Relaxed structures from a DFT study of gaseous SiH2(NEt2)2; name: bis(diethylamino)silane (BDEAS)

They can include metastable forms and fragments. An ion may have rearranged or come apart. Learned potentials proposed many of the starting structures.

The neutral form of SiH2(NEt2)2 (8 C, 22 H, 2 N and 1 Si atoms, singlet), relaxed in ωB97X-D3(BJ):
33
pbc="F F F"
Si 0.768 1.035 -0.417
H 1.283 1.205 -1.805
H 1.226 2.157 0.454
C -2.247 -1.007 -0.243
C -1.736 0.162 -1.086
N -0.94 1.121 -0.33
C -1.675 2.117 0.433
C -2.197 3.279 -0.413
H -1.402 -1.583 0.162
H -2.854 -0.651 0.605
H -2.874 -1.686 -0.844
H -1.12 -0.232 -1.913
H -2.585 0.678 -1.569
H -2.517 1.633 0.961
H -1.012 2.513 1.219
H -2.856 2.924 -1.221
H -1.359 3.823 -0.878
H -2.773 3.99 0.202
C 1.394 -2.559 -1.311
C 2.183 -1.362 -0.778
N 1.397 -0.483 0.073
C 1.165 -0.932 1.44
C 2.358 -0.708 2.369
H 0.548 -2.22 -1.93
H 0.986 -3.172 -0.492
H 2.035 -3.211 -1.928
H 3.076 -1.718 -0.232
H 2.565 -0.773 -1.627
H 0.285 -0.394 1.834
H 0.881 -2.001 1.444
H 3.251 -1.244 2.011
H 2.608 0.363 2.423
H 2.138 -1.065 3.388

The cation of SiH2(NEt2)2 (8 C, 22 H, 2 N and 1 Si atoms, charge +1, doublet), relaxed in ωB97X-D3(BJ):
33
pbc="F F F"
Si 0.743 0.505 -1.217
H 0.853 -0.331 -2.426
H 1.661 1.657 -1.131
C -2.532 -0.682 0.155
C -1.932 -0.032 -1.087
N -0.828 0.895 -0.793
C -1.144 2.089 0.008
C -2.218 2.971 -0.618
H -1.762 -1.215 0.737
H -3.006 0.06 0.816
H -3.307 -1.408 -0.132
H -1.548 -0.807 -1.77
H -2.711 0.504 -1.652
H -1.451 1.789 1.026
H -0.215 2.67 0.121
H -3.199 2.473 -0.644
H -1.945 3.254 -1.646
H -2.334 3.89 -0.025
C 0.753 -2.941 -0.301
C 1.94 -1.962 -0.279
N 1.478 -0.632 0.052
C 1.518 -0.219 1.441
C 2.908 0.344 1.784
H 0.01 -2.65 -1.059
H 0.261 -2.991 0.681
H 1.13 -3.942 -0.554
H 2.686 -2.28 0.465
H 2.411 -1.926 -1.274
H 0.744 0.547 1.597
H 1.289 -1.09 2.076
H 3.695 -0.41 1.639
H 3.141 1.225 1.168
H 2.91 0.647 2.841
